Relaxed crystal structures

GaSe (R3m), relaxed in rev-vdW-DF2:
{"group": "R3m", "cell": {"a": 3.797, "c": 24.048}, "sites": [["Ga", "3a", 0, 0, 0], ["Ga", "3a", 0, 0, 0.1021], ["Se", "3a", 0, 0, 0.2843], ["Se", "3a", 0, 0, 0.4846]]}

LiGaSe2 (I-42d), relaxed in rev-vdW-DF2:
{"group": "I-42d", "cell": {"a": 5.87, "c": 10.92}, "sites": [["Li", "4a", 0, 0, 0], ["Ga", "4b", 0, 0, 0.5], ["Se", "8d", 0.2634, 0.25, 0.125]]}

MgGa2Se4 (I-4), relaxed in rev-vdW-DF2:
{"group": "I-4", "cell": {"a": 5.73, "c": 10.879}, "sites": [["Mg", "2a", 0, 0, 0], ["Ga", "2b", 0, 0, 0.5], ["Ga", "2c", 0, 0.5, 0.25], ["Se", "8g", 0.2728, 0.2498, 0.1373]]}

Ga2Se3 (Cc), relaxed in rev-vdW-DF2:
{"group": "Cc", "cell": {"a": 6.72, "b": 11.754, "c": 6.712, "beta": 108.82}, "sites": [["Ga", "4a", 0.03, 0.4141, 0.0032], ["Ga", "4a", 0, 0.7518, 0], ["Se", "4a", 0.3582, 0.0779, 0.1154], ["Se", "4a", 0.401, 0.418, 0.1463], ["Se", "4a", 0.3903, 0.7364, 0.111]]}

ZnGa2Se4 (I-4), relaxed in rev-vdW-DF2:
{"group": "I-4", "cell": {"a": 5.559, "c": 10.969}, "sites": [["Zn", "2a", 0, 0, 0], ["Ga", "2b", 0, 0, 0.5], ["Ga", "2c", 0, 0.5, 0.25], ["Se", "8g", 0.2697, 0.2355, 0.1348]]}

BeGa2Se4 (I-4), relaxed in rev-vdW-DF2:
{"group": "I-4", "cell": {"a": 5.372, "c": 10.863}, "sites": [["Be", "2a", 0, 0, 0], ["Ga", "2b", 0, 0, 0.5], ["Ga", "2c", 0, 0.5, 0.25], ["Se", "8g", 0.2542, 0.2155, 0.1276]]}

BaGa2Se4 (I422), relaxed in rev-vdW-DF2:
{"group": "I422", "cell": {"a": 7.992, "c": 6.29}, "sites": [["Ba", "2a", 0, 0, 0], ["Ga", "4c", 0, 0.5, 0], ["Se", "8j", 0.1661, 0.6661, 0.25]]}

LiGaSe2 (Pmc21), relaxed in rev-vdW-DF2:
{"group": "Pmc2_1", "cell": {"a": 3.929, "b": 7.212, "c": 6.623}, "sites": [["Li", "2a", 0, 0.3328, 0], ["Ga", "2b", 0.5, 0.8462, -0.0024], ["Se", "2a", 0, 0.3292, 0.3818], ["Se", "2b", 0.5, 0.8411, 0.3662]]}

LiGaSe2 (P3121), relaxed in rev-vdW-DF2:
{"group": "P3_121", "cell": {"a": 6.45, "c": 7.634}, "sites": [["Ga", "3a", 0.429, 0, "1/3"], ["Li", "3b", 0.342, 0, "5/6"], ["Se", "6c", 0.3801, 0.3461, 0.267]]}

CaGa2Se4 (I-4), relaxed in rev-vdW-DF2:
{"group": "I-4", "cell": {"a": 6.613, "c": 8.356}, "sites": [["Ca", "2a", 0, 0, 0], ["Ga", "2b", 0, 0, 0.5], ["Ga", "2c", 0, 0.5, 0.25], ["Se", "8g", 0.2803, 0.2872, 0.1594]]}

SrGa2Se4 (I-4), relaxed in rev-vdW-DF2:
{"group": "I-4", "cell": {"a": 6.826, "c": 8.223}, "sites": [["Sr", "2a", 0, 0, 0], ["Ga", "2b", 0, 0, 0.5], ["Ga", "2c", 0, 0.5, 0.25], ["Se", "8g", 0.2831, 0.3013, 0.1649]]}
